Relaxed structures: amorphous Ni40Fe36B24

A learned potential made each cell by melting and quenching, and DFT then relaxed it at 0 K.

A cell of the glass, with its volume free (24 B, 36 Fe and 40 Ni atoms), relaxed in r2SCAN:
100
Lattice="9.9538 0 0 0 9.9538 0 0 0 9.9538" pbc="T T T"
Ni 5.865 8.346 0.035
Ni 0.915 9.703 0.013
Ni 4.635 3.287 0.342
B 3.211 4.939 0.548
Ni 6.826 4.866 0.536
Ni 7.869 1.373 0.603
Ni 5.392 1.02 0.685
Fe 2.127 7.242 0.713
Fe 0.166 2.099 0.773
B 6.544 2.842 0.837
Fe 3.532 9.267 0.943
Fe 2.157 3.157 1.046
B 7.034 9.574 1.247
B 1.876 0.851 1.34
Ni 4.56 6.43 1.266
Fe 7.217 7.155 1.542
Fe 9.799 7.586 1.674
Ni 9.432 0.012 1.934
Fe 9.06 5.355 1.852
Ni 7.976 3.234 2.132
Ni 3.516 1.529 2.206
Ni 1.636 5.515 2.195
Ni 1.632 9.03 2.322
Ni 5.419 9.14 2.347
Fe 3.827 4.247 2.392
Ni 5.581 2.777 2.616
B 9.232 1.812 2.678
Ni 0.355 3.56 2.841
Fe 7.182 0.984 2.881
Fe 6.454 5.055 2.905
B 2.287 3.162 3.177
B 4.442 5.842 3.282
Fe 7.934 8.708 3.295
B 5.065 0.994 3.412
Fe 1.241 1.324 3.357
Fe 3.003 7.435 3.374
B 8.459 4.416 3.644
Ni 5.703 7.266 3.765
B 9.25 0.474 3.942
Ni 0.533 6.974 3.9
Fe 8.104 6.48 4.012
Fe 3.453 9.72 4.04
Fe 2.564 4.893 4.427
Ni 3.641 2.342 4.52
Fe 8.782 2.521 4.572
Fe 0.954 9.162 4.595
Fe 6.057 9.535 4.646
Fe 5.034 4.439 4.776
B 7.853 0.606 4.913
Fe 6.268 2.207 4.869
Ni 0.007 4.874 4.871
B 4.134 6.402 4.902
B 2.173 0.969 5.197
Fe 1.276 2.918 5.22
Ni 7.46 4.508 5.352
Fe 8.533 8.687 5.667
Ni 2.192 6.918 5.784
Ni 4.301 8.134 5.787
Ni 6.4 6.633 5.96
B 3.157 3.608 6.115
Ni 4.571 0.661 6.162
Fe 0.119 0.986 6.157
B 0.555 7.838 6.206
Fe 9.044 6.33 6.408
Fe 2.353 9.357 6.482
Ni 7.518 1.328 6.723
B 5.944 4.778 6.725
Fe 3.958 5.446 6.701
Fe 4.962 2.91 6.889
B 7.03 3.291 6.914
Ni 9.097 3.355 6.909
Fe 1.487 4.66 6.907
Fe 6.2 9.049 6.875
Ni 2.614 1.778 7.026
B 8.165 9.577 7.668
Fe 0.062 8.902 7.786
Ni 7.527 5.097 7.912
Ni 0.829 6.598 8.009
Ni 5.113 7.221 8.019
Ni 7.636 7.624 7.96
B 1.292 0.613 8.142
B 9.586 4.871 8.165
Ni 4.335 9.665 8.375
Fe 0.893 2.842 8.498
Fe 3.184 3.679 8.488
Fe 2.328 8.369 8.549
Ni 9.18 1.146 8.562
B 4.662 1.75 8.694
Ni 5.279 4.943 8.679
Ni 6.705 0.278 8.805
Ni 6.535 2.646 8.782
Ni 3.11 6.055 8.852
B 6.644 6.489 9.326
Ni 2.796 1.311 9.483
Ni 8.737 3.653 9.577
Ni 8.846 6.266 9.591
B 4.023 7.728 9.59
B 0.341 7.771 9.554
Fe 1.073 4.904 9.819
Fe 8.486 8.863 9.876

A cell of the glass, with its volume free (24 B, 36 Fe and 40 Ni atoms), relaxed in r2SCAN:
100
Lattice="9.9514 0 0 0 9.9514 0 0 0 9.9514" pbc="T T T"
Ni 6.964 6.791 0.113
B 6.771 0.517 0.229
Fe 0.819 1.187 0.162
B 9.838 4.852 0.246
Ni 4.168 5.937 0.24
B 5.822 4.76 0.435
B 2.147 6.93 0.64
Ni 6.37 2.651 0.734
B 9.678 9.322 0.76
Fe 9.747 6.957 0.881
Fe 7.821 4.81 0.968
Ni 1.787 5.007 1.048
Ni 5.394 8.556 0.966
Ni 7.806 8.791 1.022
Ni 4.043 3.835 1.231
Fe 8.453 1.12 1.273
B 4.516 1.972 1.289
Fe 1.626 8.776 1.323
Ni 0.111 3.181 1.428
Fe 3.387 0.325 1.817
Ni 3.576 7.461 1.9
Fe 2.279 2.612 2.138
B 8.041 6.869 2.144
Ni 6 0.728 2.173
Ni 5.985 6.498 2.395
Fe 0.628 0.715 2.5
Fe 9.594 5.268 2.607
Fe 7.985 2.964 2.686
Fe 5.912 4.043 2.677
Ni 9.46 8.481 2.827
B 7.613 5.27 2.98
Ni 1.594 6.685 2.962
B 1.561 4.508 3.068
Fe 3.572 5.212 3.072
Ni 4.374 2.413 3.323
Fe 7.098 8.586 3.286
Ni 4.842 8.708 3.35
Ni 8.296 0.789 3.669
Fe 2.191 8.917 3.667
B 4.217 0.513 3.818
Fe 0.344 2.884 3.802
B 3.549 7.268 3.854
Ni 2.415 1.229 4.165
B 6.459 5.218 4.246
Fe 8.158 6.753 4.468
Fe 6.079 0.476 4.653
Ni 8.391 4.285 4.675
Ni 2.394 3.672 4.849
Fe 0.547 5.465 4.81
B 8.575 2.325 4.932
Ni 6.572 2.699 4.858
Ni 4.741 4.309 4.926
Ni 5.297 6.766 4.876
Ni 0.528 7.963 4.946
Fe 0.235 0.641 5.033
Fe 2.911 6.166 5.436
B 6.01 8.503 5.414
Fe 8.162 8.932 5.504
Fe 3.81 8.969 5.494
Fe 4.21 1.754 5.743
B 1.907 1.94 5.915
B 2.01 0.021 6.114
Fe 0.171 3.072 6.245
Ni 6.866 5.292 6.174
B 9.028 5.055 6.404
Ni 8.185 1.133 6.503
B 4.835 5.508 6.551
Ni 9.588 6.894 6.829
Fe 5.838 0.076 6.923
Ni 5.526 3.397 6.93
Ni 0.036 9.257 6.948
Fe 1.304 5.073 7.001
Fe 2.068 7.765 7.022
Fe 7.085 7.432 7.069
Fe 7.928 3.425 7.167
Fe 4.676 7.676 7.235
Fe 2.909 3.191 7.318
Ni 3.348 0.135 7.733
Ni 1.176 1.271 7.666
B 4.601 1.792 7.912
Ni 3.393 5.668 7.947
B 9.41 2.14 7.954
Ni 5.873 5.589 8.334
Ni 6.633 1.754 8.435
Fe 8.568 5.369 8.523
Fe 8.827 7.877 8.846
Fe 8.665 0.343 8.868
Ni 1.123 6.331 8.94
Ni 6.515 8.939 8.857
Ni 4.731 3.549 9.025
Ni 0.986 3.57 8.981
B 6.807 3.892 9.043
Fe 1.027 8.917 9.032
B 5.24 7.387 9.241
Ni 3.322 8.08 9.341
B 2.87 4.286 9.406
Ni 2.935 2.097 9.615
Fe 8.602 2.976 9.559
B 2.725 0.031 9.717
Ni 4.811 0.677 9.678

A cell of the glass, with its volume free (24 B, 36 Fe and 40 Ni atoms), relaxed in r2SCAN:
100
Lattice="9.9749 0 0 0 9.9749 0 0 0 9.9749" pbc="T T T"
B 5.645 8.094 0.171
Ni 3.716 2.464 0.54
Ni 7.036 4.91 0.479
B 8.834 5.736 0.681
Ni 1.499 1.173 0.923
Fe 0.229 7.304 0.921
Ni 7.4 7.402 0.89
B 0.184 2.736 0.968
B 5.751 3.557 1.15
Fe 2.469 5.77 1.136
Fe 5.04 6.102 1.223
Fe 7.022 9.928 1.274
B 0.63 9.339 1.452
Ni 9.292 0.836 1.59
Fe 7.84 2.712 1.59
B 8.809 8.765 1.726
Ni 3.605 0.367 1.795
Fe 0.286 4.712 1.827
Ni 2.317 8.252 1.91
B 8.262 4.649 2.042
Fe 5.6 1.762 2.056
Fe 4.952 8.319 2.177
Ni 2.085 2.987 2.265
Ni 4.148 4.065 2.277
B 1.039 6.615 2.705
Fe 8.664 6.493 2.751
Ni 6.432 4.705 2.871
B 6.028 6.773 3.079
Fe 9.92 2.537 3.202
Ni 1.682 0.423 3.272
Ni 0.13 8.403 3.325
Fe 7.316 8.375 3.328
Ni 2.136 5.145 3.452
Fe 8.241 0.655 3.573
B 3.617 9.394 3.553
Ni 5.773 0.077 3.758
Fe 3.867 1.621 3.915
B 5.052 3.622 3.968
Ni 8.526 4.208 4.032
Ni 4.536 5.773 4.033
B 1.937 2.411 4.143
Fe 2.584 7.432 4.095
Ni 6.509 2.279 4.288
Ni 0.154 6.026 4.575
B 8.775 7.608 4.629
Fe 7.099 6.395 4.824
Fe 4.848 8.06 4.822
Ni 3.301 3.794 4.921
B 0.906 9.45 4.853
Ni 0.664 1.34 5.273
Fe 0.801 3.885 5.255
B 7.145 0.592 5.412
Ni 2.8 9.518 5.442
B 4.867 2.638 5.518
Ni 6.262 4.365 5.514
Ni 8.962 9.422 5.527
Fe 8.509 2.292 5.56
Ni 2.537 5.85 5.888
Ni 0.922 7.831 5.885
Fe 5.098 0.491 6.048
Fe 2.791 1.863 6.217
Fe 6.831 8.572 6.318
Fe 8.591 4.563 6.527
Ni 5.017 6.365 6.473
Fe 8.774 7.003 6.517
Fe 6.429 2.288 6.882
B 6.952 6.075 6.972
Fe 4.469 4.126 7.096
Ni 0.142 2.597 7.268
Ni 2.144 3.857 7.252
Fe 2.627 7.684 7.438
Fe 0.715 9.968 7.369
Fe 8.032 0.688 7.497
Ni 0.571 5.5 7.546
B 8.688 8.716 7.69
Fe 4.942 8.363 7.781
Fe 3.344 9.942 7.845
B 5.873 0.454 8.032
B 8.253 2.744 7.96
Fe 6.841 4.321 8.115
Ni 4.46 1.999 8.245
Ni 0.333 7.689 8.291
Ni 1.959 1.809 8.6
Ni 3.208 5.651 8.58
Fe 8.275 6.422 8.728
Fe 5.834 6.426 8.836
B 3.222 3.535 8.857
Ni 6.982 8.91 8.86
Ni 9.418 1.666 9.351
Ni 9.088 4.038 9.353
B 1.797 6.873 9.409
Fe 6.696 2.101 9.491
Ni 4.906 4.261 9.524
B 0.387 5.661 9.622
Fe 1.753 9.155 9.558
Ni 9.181 9.263 9.695
B 3.118 0.744 9.802
Ni 1.504 3.887 9.784
Ni 3.668 7.724 9.85
Fe 5.007 0.063 9.884

A cell of the glass, with its volume free (24 B, 36 Fe and 40 Ni atoms), relaxed in r2SCAN:
100
Lattice="9.9628 0 0 0 9.9628 0 0 0 9.9628" pbc="T T T"
Ni 5.947 0.966 0.109
B 2.434 1.233 0.145
Fe 8.459 0.224 0.195
Fe 1.856 3.544 0.279
Ni 4.011 2.534 0.567
Fe 5.16 4.911 0.598
B 5.92 2.964 0.664
Ni 4.282 7.414 0.736
Ni 6.585 8.547 0.662
Fe 7.768 2.279 1.014
Ni 0.707 5.683 0.953
Ni 7.271 6.233 1.033
Fe 9.112 7.968 1.077
Fe 0.8 0.025 1.221
Fe 4.021 0.024 1.35
Ni 0.038 2.317 1.542
Fe 3.101 5.502 1.619
Ni 1.649 7.7 1.718
Ni 8.797 4.433 1.804
Ni 2.304 1.86 2.088
B 9.016 0.714 2.313
Ni 6.539 3.957 2.349
B 5.468 8.297 2.356
Fe 5.551 1.821 2.575
Fe 1.404 4.065 2.63
Fe 7.057 9.894 2.595
Ni 5.488 6.222 2.715
Fe 4.035 3.684 2.859
Ni 7.523 7.635 2.89
B 7.508 5.591 2.96
B 1.744 6.091 3.097
Fe 9.581 6.336 3.101
Fe 3.534 7.529 3.206
Ni 9.669 8.956 3.174
Ni 2.178 9.639 3.198
B 9.575 3.379 3.332
Ni 7.973 2.119 3.421
B 3.454 1.366 3.514
Ni 4.652 9.788 3.642
Fe 0.541 1.59 3.859
B 8.66 0.377 4.287
Ni 1.347 7.638 4.328
Fe 8.238 4.292 4.518
Ni 2.491 2.807 4.565
Ni 5.629 4.425 4.568
Fe 3.159 5.351 4.597
B 4.897 6.425 4.617
Fe 5.891 8.172 4.558
Fe 0.718 4.644 4.763
Fe 7.105 6.299 4.917
Fe 4.783 1.974 4.97
B 6.735 2.76 4.956
Ni 6.753 0.582 5.174
Ni 8.235 8.551 5.245
Ni 2.908 0.33 5.407
Ni 0.428 9.8 5.381
Ni 9.34 6.438 5.563
Ni 3.691 7.917 5.656
B 4.872 9.634 5.666
Fe 8.622 2.133 5.795
B 1.837 8.506 6.097
B 3.118 2.105 6.364
Ni 1.616 6.505 6.43
Ni 1.031 1.913 6.518
B 6.318 2.074 6.625
Fe 4.483 3.756 6.581
Fe 5.235 6.178 6.628
Ni 2.152 4.044 6.66
Ni 6.993 3.967 6.729
B 3.3 5.636 6.764
Ni 9.526 4.375 6.96
Fe 6.265 8.574 6.955
Ni 0.072 8.244 7.082
Ni 4.677 0.898 7.232
Fe 8.635 0.191 7.28
Fe 7.688 6.225 7.308
B 9.413 2.463 7.649
B 9.863 6.332 7.563
Fe 1.937 9.879 7.659
B 1.001 3.288 8.108
B 5.807 4.852 8.128
Fe 3.299 7.397 8.08
Ni 2.846 2.324 8.319
Ni 7.599 2.005 8.372
Fe 5.351 2.895 8.587
Ni 1.33 5.284 8.559
Fe 3.764 5.094 8.742
Ni 8.201 8.174 8.712
B 6.862 9.679 8.741
Ni 4.893 9.062 8.936
B 0.098 9.329 8.91
Fe 5.941 6.799 8.959
Fe 0.511 1.38 9.108
B 3.959 0.854 9.215
Ni 0.733 7.501 9.22
Fe 8.878 5.898 9.372
Fe 9.455 3.607 9.498
Ni 7.168 4.283 9.49
Fe 2.505 9.028 9.77
B 2.4 6.635 9.949
